Relaxed point defects in Ba3ZrPtSe2S4 (Cc)

Each is one defect in a periodic cell, named by the atoms that it adds and removes. Nearby atoms may have rearranged, and its site needn't be the most stable one. Unless it was free, the lattice is the bulk crystal's, which may come from another functional.

K in place of one Ba atom (Ba17KPt6S24Se12Zr6, charge -1), relaxed in r2SCAN:
66
Lattice="0 12.3168 0 6.7782 6.1584 -8.5156 -10.7935 0 -8.5102" pbc="T T T"
Pt -3.651 15.9 -15.726
Ba -4.225 7.765 -14.813
S -1.216 8.221 -14.71
S -2.864 17.269 -13.95
Ba -2.249 11.562 -13.871
S -5.063 10.237 -12.996
S 0.811 16.337 -13.043
Zr -1.652 15.427 -12.658
S -3.733 14.038 -12.352
Se -0.099 13.273 -11.997
Se -5.981 7.153 -11.936
K -0.877 6.925 -11.809
Ba -6.699 13.085 -11.816
Pt 1.768 14.819 -11.462
Pt -4.109 8.708 -11.401
Se -7.899 3.913 -11.09
Se -2.096 10.097 -11.051
Ba -4.682 4.529 -10.627
Ba 1.124 10.64 -10.619
S -7.537 10.242 -10.405
S 4.174 10.269 -10.44
S -1.684 16.319 -10.407
S -9.146 1.141 -9.689
Ba -8.595 6.872 -9.621
Ba 3.092 6.891 -9.62
S -3.356 7.318 -9.599
Ba -2.687 13.09 -9.618
S 2.532 13.458 -9.645
S -5.515 2.08 -8.773
S 6.165 14.36 -8.8
S 0.34 8.275 -8.703
Zr -8.015 3.035 -8.405
Zr -2.172 9.23 -8.431
Zr 3.712 15.365 -8.414
S -10.09 4.392 -8.076
S 1.635 4.396 -8.066
S -4.221 10.606 -8.045
Se -6.44 5.146 -7.71
Se -0.57 11.328 -7.669
Se 5.276 17.483 -7.716
Ba -1.337 5.414 -7.612
Ba 4.517 11.542 -7.577
Ba -7.194 11.55 -7.514
Pt -4.54 3.621 -7.202
Pt 1.321 9.802 -7.151
Se -2.509 2.262 -6.823
Se -8.402 8.383 -6.836
Se 3.35 8.416 -6.814
Ba -5.163 7.781 -6.418
Ba 0.7 13.96 -6.359
S -2.146 8.257 -6.174
S 3.739 14.392 -6.177
S -3.748 5.019 -5.431
Ba 2.666 5.445 -5.358
S 2.118 11.196 -5.368
Ba -3.176 11.6 -5.346
S -0.117 4.092 -4.504
Zr -2.619 3.103 -4.156
Zr 3.259 9.276 -4.136
S -4.654 1.762 -3.82
S 1.172 7.935 -3.817
Se -1.024 13.326 -3.441
Ba -1.816 6.943 -3.324
Pt 0.869 2.543 -2.949
Se -3.006 10.068 -2.559
Ba 0.225 10.687 -2.097

K in place of one Ba atom (Ba17KPt6S24Se12Zr6, charge +1), loosely relaxed in r2SCAN:
66
Lattice="0 12.3168 0 6.7782 6.1584 -8.5156 -10.7935 0 -8.5102" pbc="T T T"
Pt -3.604 15.969 -15.643
Ba -4.266 7.855 -14.868
S -1.269 8.393 -14.691
Ba -2.258 11.635 -13.917
S -2.841 17.398 -13.913
S -5.077 10.29 -13.009
S 0.928 16.277 -12.896
Zr -1.826 15.457 -12.661
S -3.789 14.068 -12.318
Se -5.973 7.206 -11.954
Se -0.081 13.438 -12.013
K -1.303 7.068 -11.808
Ba -6.735 13.093 -11.758
Pt -4.168 8.795 -11.376
Pt 1.878 14.844 -11.347
Se -7.958 3.957 -11.111
Se -2.163 10.223 -11.062
Ba 1.083 10.835 -10.666
Ba -4.74 4.562 -10.61
S 3.983 9.996 -10.471
S -1.716 4.054 -10.408
S -7.494 10.302 -10.389
S -9.225 1.243 -9.71
Ba 2.964 6.816 -9.723
Ba -8.527 6.979 -9.593
S -3.474 7.352 -9.563
S 2.652 13.425 -9.578
Ba -2.727 13.157 -9.544
S 0.339 8.325 -8.883
S -5.567 2.094 -8.77
S 6.24 14.381 -8.683
Zr -2.188 9.231 -8.552
Zr -8.053 3.123 -8.418
Zr 3.82 15.374 -8.302
S -10.11 4.492 -8.133
S 1.656 4.358 -8.026
S -4.173 10.604 -7.983
Se -0.515 11.369 -7.827
Se -6.409 5.181 -7.738
Ba -1.315 5.432 -7.674
Se 5.298 17.523 -7.664
Ba 4.487 11.509 -7.591
Pt 1.321 9.806 -7.256
Ba -6.999 11.731 -7.31
Pt -4.588 3.578 -7.151
Se 3.318 8.408 -6.87
Se -8.303 8.519 -6.78
Se -2.708 2.093 -6.569
Ba -5.064 7.749 -6.441
Ba 0.768 13.943 -6.443
S -2.034 8.172 -6.243
S 3.769 14.373 -6.096
Ba 2.768 5.533 -5.391
Ba -2.691 11.221 -5.398
S 2.083 11.176 -5.435
S -3.783 4.883 -5.328
S -0.017 4.29 -4.507
S -5.403 12.155 -4.272
Zr -2.153 3.246 -4.195
Zr 3.253 9.326 -4.122
S 1.177 7.977 -3.78
Se -1.035 13.293 -3.458
Ba -1.773 7.009 -3.307
Pt 0.786 2.63 -2.949
Se -2.888 10.037 -2.449
Ba 0.295 10.707 -1.957

K in place of one Ba atom (Ba17KPt6S24Se12Zr6, charge +3), loosely relaxed in r2SCAN:
66
Lattice="0 12.3168 0 6.7782 6.1584 -8.5156 -10.7935 0 -8.5102" pbc="T T T"
Pt -3.615 15.936 -15.643
Ba -4.218 7.774 -14.708
S -1.131 8.388 -14.652
S -2.818 17.315 -13.861
Ba -2.291 11.665 -13.833
S -5.041 10.232 -12.929
S 0.846 16.404 -12.916
Zr -1.618 15.447 -12.555
S -3.708 14.072 -12.263
Se -0.051 13.322 -11.984
Se -5.956 7.188 -11.897
Ba -6.638 12.987 -11.819
K -1.02 6.855 -11.672
Pt 1.796 14.862 -11.373
Pt -4.086 8.713 -11.335
Se -7.964 3.982 -11.149
Se -2.06 10.106 -11.049
Ba -4.67 4.517 -10.736
S 4.001 10.06 -10.492
S -7.528 10.214 -10.382
Ba 1.067 10.834 -10.445
S -1.708 16.235 -10.229
S -9.195 1.126 -9.769
Ba 3.12 6.912 -9.569
Ba -8.504 7.023 -9.589
S -3.381 7.244 -9.566
S 2.599 13.496 -9.551
Ba -2.708 13.073 -9.526
S -5.633 2.043 -8.796
S 0.374 8.292 -8.755
Zr -8.115 3.108 -8.699
S 6.234 14.364 -8.711
Zr -2.237 9.189 -8.517
Zr 3.841 15.407 -8.285
S -4.243 10.546 -8.071
S -10.105 4.294 -7.992
S 1.709 4.419 -8.017
Se -6.425 5.091 -7.749
Ba -1.161 5.568 -7.653
Se 5.361 17.55 -7.708
Se -0.584 11.285 -7.63
Ba 4.503 11.54 -7.57
Ba -7.16 11.503 -7.492
Pt 1.344 9.798 -7.144
Pt -4.754 3.365 -6.973
Se 3.408 8.461 -6.833
Se -8.375 8.429 -6.731
Ba 0.797 13.94 -6.511
Se -2.796 1.931 -6.44
Ba -5.151 7.748 -6.381
S -2.124 8.189 -6.179
S 3.787 14.415 -6.07
S -5.94 1.849 -5.696
S -3.704 4.873 -5.483
Ba 2.828 5.555 -5.414
Ba -3.012 11.177 -5.359
S 2.122 11.212 -5.374
S 0.033 4.259 -4.512
Zr -2.106 3.249 -4.175
Zr 3.244 9.288 -4.139
S 1.189 7.916 -3.818
Se -1.035 13.294 -3.477
Ba -1.818 7.057 -3.261
Pt 0.791 2.607 -2.929
Se -2.984 10.097 -2.426
Ba 0.26 10.648 -2.076

K in place of one Ba atom (Ba17KPt6S24Se12Zr6, charge +2, atomic moments summing to 0.7 μB), loosely relaxed in r2SCAN:
66
Lattice="0 12.3168 0 6.7782 6.1584 -8.5156 -10.7935 0 -8.5102" pbc="T T T"
Pt -3.678 15.857 -15.677
Ba -4.178 7.784 -14.773
S -1.162 8.166 -14.697
S -2.912 17.236 -13.904
Ba -2.167 11.483 -13.845
S 0.755 16.35 -12.999
S -4.971 10.231 -12.902
Zr -1.727 15.321 -12.673
Zr -7.436 9.275 -12.588
S -3.764 13.947 -12.394
S 2.18 7.903 -12.123
Se -5.946 7.148 -11.918
Se -0.086 13.272 -11.936
Ba -6.771 13.136 -11.831
Ba -0.677 6.73 -11.689
Pt -4.024 8.642 -11.374
Pt 1.753 14.868 -11.377
Se -7.978 3.956 -11.165
Se -1.943 9.937 -11.03
Se 3.661 16.333 -10.829
Ba -4.752 4.432 -10.725
Ba 1.292 10.703 -10.651
S -7.518 10.301 -10.383
S -1.731 16.215 -10.403
S -9.243 1.241 -9.779
S -3.266 7.165 -9.671
Ba -8.477 6.835 -9.644
K 3.833 7.234 -9.629
Ba -2.739 12.995 -9.642
S 2.529 13.603 -9.519
S -5.568 1.991 -8.849
S 6.319 14.213 -8.735
S 0.996 6.377 -8.539
S 0.411 8.316 -8.476
Zr -2.378 9.192 -8.463
Zr -7.991 3.01 -8.414
Zr 4.184 15.257 -8.405
S -10.047 4.356 -8.022
S -4.318 10.527 -8.029
Se -6.434 5.124 -7.771
Se -0.595 11.141 -7.708
Se 5.297 17.496 -7.673
Ba 4.627 11.499 -7.561
Ba -1.774 5.186 -7.537
Ba -7.249 11.522 -7.523
Pt -4.677 3.487 -7.198
Pt 1.424 9.778 -7.082
Se -2.67 2.091 -6.794
Se -8.402 8.361 -6.83
Se 3.462 8.476 -6.753
Ba 0.648 13.795 -6.503
Ba -5.223 7.706 -6.282
S -2.162 8.129 -6.252
S 3.551 14.587 -6.182
Ba 2.568 5.527 -5.478
S 2.185 11.215 -5.377
S -3.959 4.856 -5.349
Ba -3.255 11.538 -5.238
S -0.123 4.067 -4.788
Zr -2.576 3.043 -4.154
S 1.21 7.986 -3.791
Se -0.937 13.26 -3.67
Ba -1.783 6.973 -3.389
Pt 0.825 2.59 -3.106
Ba 0.276 10.735 -2.138
S -2.424 4.239 -2.007

K in place of one Ba atom (Ba17KPt6S24Se12Zr6, atomic moments summing to 0.7 μB), relaxed in r2SCAN:
66
Lattice="0 12.3168 0 6.7782 6.1584 -8.5156 -10.7935 0 -8.5102" pbc="T T T"
Pt -3.624 15.917 -15.698
K -4.277 7.786 -14.89
S -1.253 8.238 -14.711
Ba -2.262 11.529 -13.888
S -2.855 17.297 -13.915
S -5.084 10.273 -12.98
S 0.791 16.389 -13.017
Zr -1.687 15.424 -12.659
S -3.741 14.053 -12.319
Se -0.111 13.301 -11.959
Ba -0.927 6.951 -11.871
Se -5.984 7.182 -11.918
Ba -6.697 13.077 -11.812
Pt 1.767 14.849 -11.453
Pt -4.11 8.721 -11.434
Se -7.899 3.904 -11.109
Se -2.07 10.071 -11.063
Ba -4.699 4.518 -10.636
Ba 1.156 10.68 -10.578
S -1.665 4.118 -10.431
S -7.551 10.275 -10.411
S 4.186 10.259 -10.429
S -9.148 1.151 -9.734
S -3.33 7.323 -9.667
S 2.557 13.48 -9.669
Ba -8.543 6.909 -9.611
Ba 3.158 6.899 -9.587
Ba -2.735 13.054 -9.601
S -5.528 2.082 -8.757
S 6.207 14.386 -8.768
S 0.322 8.218 -8.744
Zr -8.065 3.045 -8.413
Zr -2.158 9.209 -8.393
Zr 3.758 15.367 -8.376
S 1.663 4.392 -8.052
S -10.045 4.49 -8.136
S -4.233 10.558 -8.054
Se -6.417 5.134 -7.719
Se -0.59 11.32 -7.694
Se 5.307 17.478 -7.702
Ba -1.31 5.389 -7.566
Ba -7.228 11.57 -7.553
Ba 4.56 11.487 -7.537
Pt -4.532 3.616 -7.2
Pt 1.289 9.767 -7.172
Se -2.512 2.247 -6.812
Se -8.379 8.393 -6.806
Se 3.322 8.425 -6.801
Ba -5.168 7.777 -6.368
Ba 0.72 13.95 -6.378
S -2.139 8.218 -6.162
S 3.754 14.328 -6.174
S -3.759 5.009 -5.419
Ba 2.694 5.463 -5.361
S 2.07 11.164 -5.401
Ba -3.195 11.589 -5.344
S -0.137 4.097 -4.506
Zr -2.624 3.113 -4.145
Zr 3.265 9.283 -4.138
S -4.687 1.754 -3.792
S 1.181 7.926 -3.799
Se -1.034 13.331 -3.457
Ba -1.776 6.927 -3.287
Pt 0.864 2.549 -2.973
Se -2.993 10.059 -2.556
Ba 0.22 10.687 -2.112
